Relaxed structures: Fm-3m ScSe(100) on Pnma GdGaO3(001)

6 cells of ScSe(100) on 2 of GdGaO3(001), with [011] along [010]; the film is strained by −1.7% and −4.4% in the plane and +0.9% along its normal. The learned potential PET-MAD placed the film on the substrate, for up to three pairs of terminations. DFT then relaxed up to 6 Å on each side of the interface, with the rest of the substrate held and the rest of the film rigid, and the same atoms of each slab alone.

The interface (28 Ga, 28 Gd, 84 O, 30 Sc and 30 Se atoms), relaxed in r2SCAN+rVV10:
200
Lattice="0 7.5784 0 -11.0569 0 0 0 0 44.8" pbc="T T F"
O -9.226 0.176 6.639
O -3.697 0.176 6.639
O -9.224 3.613 6.635
O -3.696 3.613 6.635
O -10.937 5.685 7.053
O -5.408 5.685 7.053
Gd -8.132 1.897 7.409
Gd -2.604 1.897 7.409
Gd -8.627 5.685 7.443
Gd -3.099 5.685 7.443
Ga -10.892 3.82 7.539
Ga -5.363 3.82 7.539
Ga -10.892 7.55 7.542
Ga -5.364 7.55 7.542
O -5.84 1.896 7.723
O -0.311 1.896 7.723
O -7.155 4.176 8.489
O -1.626 4.176 8.489
O -7.153 7.19 8.489
O -1.625 7.19 8.489
O -9.982 4.144 9.199
O -4.454 4.144 9.199
O -9.979 7.218 9.198
O -4.451 7.218 9.198
O -8.519 1.894 9.552
O -2.99 1.894 9.552
Gd -5.903 5.683 9.977
Gd -0.374 5.683 9.977
Ga -8.279 3.797 10.098
Ga -2.75 3.797 10.098
Ga -8.278 7.571 10.097
Ga -2.749 7.571 10.097
Gd -10.713 1.895 10.208
Gd -5.185 1.895 10.208
O -8.082 5.684 10.659
O -2.554 5.684 10.659
O -6.648 0.439 11.153
O -1.12 0.439 11.153
O -6.649 3.35 11.154
O -1.121 3.35 11.154
O -9.398 0.392 11.689
O -3.869 0.392 11.689
O -9.398 3.397 11.689
O -3.869 3.397 11.689
O -10.891 5.684 12.209
O -5.362 5.684 12.209
Gd -7.945 1.895 12.648
Gd -2.416 1.895 12.648
Ga -5.529 0 12.736
Ga 0 0 12.736
Ga -5.529 3.789 12.736
Ga 0 3.789 12.736
Gd -8.641 5.684 12.825
Gd -3.112 5.684 12.825
O -5.694 1.895 13.264
O -0.166 1.895 13.264
O -7.188 4.181 13.784
O -1.659 4.181 13.784
O -7.188 7.186 13.784
O -1.659 7.186 13.784
O -9.952 4.181 14.332
O -4.423 4.181 14.332
O -9.952 7.186 14.332
O -4.423 7.186 14.332
O -8.459 1.895 14.852
O -2.93 1.895 14.852
Gd -5.876 5.684 15.291
Gd -0.348 5.684 15.291
Ga -8.293 0 15.379
Ga -2.764 0 15.379
Ga -8.293 3.789 15.379
Ga -2.764 3.789 15.379
Gd -10.709 1.895 15.467
Gd -5.181 1.895 15.467
O -8.127 5.684 15.907
O -2.598 5.684 15.907
O -6.634 0.392 16.427
O -1.105 0.392 16.427
O -6.634 3.397 16.427
O -1.105 3.397 16.427
O -9.398 0.392 16.974
O -3.869 0.392 16.974
O -9.398 3.397 16.974
O -3.869 3.397 16.974
O -10.891 5.684 17.494
O -5.362 5.684 17.494
Gd -7.945 1.895 17.933
Gd -2.416 1.895 17.933
Ga -5.529 0 18.022
Ga 0 0 18.022
Ga -5.529 3.789 18.022
Ga 0 3.789 18.022
Gd -8.641 5.684 18.11
Gd -3.112 5.684 18.11
O -5.694 1.895 18.549
O -0.166 1.895 18.549
O -7.196 4.162 19.042
O -1.661 4.174 19.094
O -7.192 7.197 19.051
O -1.66 7.197 19.103
O -9.976 4.181 19.61
O -4.432 4.179 19.615
O -4.408 7.129 19.583
O -9.985 7.199 19.619
O -8.529 1.881 20.103
O -2.931 1.889 20.172
Gd -0.372 5.689 20.502
Ga -8.323 0.022 20.629
Ga -8.334 3.765 20.612
Gd -5.879 5.675 20.593
Ga -2.772 3.781 20.655
Ga -2.825 7.569 20.669
Gd -10.772 1.859 20.781
Gd -5.272 2.022 20.881
O -8.122 5.71 21.059
O -2.603 5.685 21.251
O -6.743 0.407 21.726
O -6.816 3.492 21.739
O -1.151 3.359 21.839
O -1.169 0.394 21.874
O -3.97 0.382 22.174
O -9.45 3.29 22.224
O -3.888 3.491 22.201
O -9.472 0.465 22.279
O -10.476 5.65 22.509
O -5.698 5.791 22.925
Gd -7.937 1.891 23.152
Gd -2.575 1.905 23.16
Ga -10.927 3.975 23.248
Gd -8.145 5.62 23.247
Ga -10.998 7.288 23.299
Ga -5.508 0.049 23.4
Gd -3.419 5.429 23.361
O -5.676 1.882 23.612
Ga -5.628 3.631 24.261
O -7.471 7.451 24.49
O -7.592 3.812 24.589
O -0.955 1.672 24.712
O -4.078 7.278 24.706
O -2.657 3.754 24.774
Sc -0.843 3.439 25.681
Sc -0.501 0.205 25.945
Sc -3.934 3.793 26.402
Sc -7.771 7.513 26.411
Sc -7.852 3.802 26.591
Sc -4.142 7.48 26.615
Se -9.754 5.67 26.712
Se -9.681 1.873 26.86
Se -5.946 1.893 26.949
Se -5.952 5.608 27.027
Se -2.135 5.734 27.012
Se -2.358 1.795 27.246
Se -7.859 3.765 29.605
Se -4.156 3.775 29.635
Sc -9.691 5.657 29.636
Se -7.851 7.552 29.596
Sc -9.676 1.871 29.707
Sc -6.02 1.879 29.73
Se -0.468 3.758 29.675
Sc -2.284 5.666 29.745
Se -4.17 7.543 29.683
Se -0.459 7.559 29.691
Sc -2.313 1.865 29.846
Sc -6.031 5.65 29.761
Se -9.692 1.868 32.457
Se -6.006 1.868 32.457
Se -2.321 1.868 32.457
Sc -7.849 3.763 32.457
Sc -4.163 3.763 32.457
Sc -0.478 3.763 32.457
Se -9.692 5.658 32.457
Se -6.006 5.658 32.457
Se -2.321 5.658 32.457
Sc -7.849 7.552 32.457
Sc -4.163 7.552 32.457
Sc -0.478 7.552 32.457
Se -7.851 3.748 35.112
Se -4.165 3.748 35.112
Se -0.48 3.748 35.112
Se -7.851 7.537 35.112
Se -4.165 7.537 35.112
Se -0.48 7.537 35.112
Sc -9.692 1.853 35.336
Sc -6.007 1.853 35.336
Sc -2.321 1.853 35.336
Sc -9.692 5.642 35.336
Sc -6.007 5.642 35.336
Sc -2.321 5.642 35.336
Sc -7.852 3.748 37.693
Sc -4.166 3.748 37.693
Sc -0.48 3.748 37.693
Sc -7.852 7.537 37.693
Sc -4.166 7.537 37.693
Sc -0.48 7.537 37.693
Se -9.695 1.853 38.142
Se -6.009 1.853 38.142
Se -2.323 1.853 38.142
Se -9.695 5.642 38.142
Se -6.009 5.642 38.142
Se -2.323 5.642 38.142

The strained slab of Fm-3m ScSe(100) alone (30 Sc and 30 Se atoms), relaxed in r2SCAN+rVV10:
60
Lattice="0 7.5784 0 -11.0569 0 0 0 0 25.6" pbc="T T F"
Se -9.822 1.844 6.805
Se -6.137 1.844 6.804
Se -2.451 1.844 6.805
Se -9.822 5.633 6.804
Se -6.137 5.633 6.805
Se -2.451 5.633 6.804
Sc -7.979 3.739 7.454
Sc -4.294 3.739 7.453
Sc -0.608 3.739 7.453
Sc -7.979 7.528 7.454
Sc -4.294 7.528 7.453
Sc -0.608 7.528 7.453
Sc -9.822 1.844 9.568
Sc -6.137 1.844 9.568
Sc -2.451 1.844 9.568
Sc -9.822 5.633 9.568
Sc -6.137 5.633 9.568
Sc -2.451 5.633 9.568
Se -7.98 3.739 10.114
Se -4.294 3.739 10.114
Se -0.608 3.739 10.114
Se -7.98 7.528 10.114
Se -4.294 7.528 10.114
Se -0.608 7.528 10.114
Se -9.822 1.849 12.812
Se -6.136 1.849 12.812
Se -2.45 1.849 12.812
Sc -7.979 3.743 12.812
Sc -4.293 3.743 12.812
Sc -0.608 3.743 12.812
Se -9.822 5.638 12.812
Se -6.136 5.638 12.812
Se -2.45 5.638 12.812
Sc -7.979 7.532 12.812
Sc -4.293 7.532 12.812
Sc -0.608 7.532 12.812
Se -7.981 3.728 15.467
Se -4.295 3.728 15.467
Se -0.61 3.728 15.467
Se -7.981 7.518 15.467
Se -4.295 7.518 15.467
Se -0.61 7.518 15.467
Sc -9.822 1.833 15.691
Sc -6.137 1.833 15.691
Sc -2.451 1.833 15.691
Sc -9.822 5.622 15.691
Sc -6.137 5.622 15.691
Sc -2.451 5.622 15.691
Sc -7.982 3.729 18.048
Sc -4.296 3.729 18.048
Sc -0.61 3.729 18.048
Sc -7.982 7.518 18.048
Sc -4.296 7.518 18.048
Sc -0.61 7.518 18.048
Se -9.825 1.834 18.497
Se -6.139 1.834 18.497
Se -2.453 1.834 18.497
Se -9.825 5.623 18.497
Se -6.139 5.623 18.497
Se -2.453 5.623 18.497
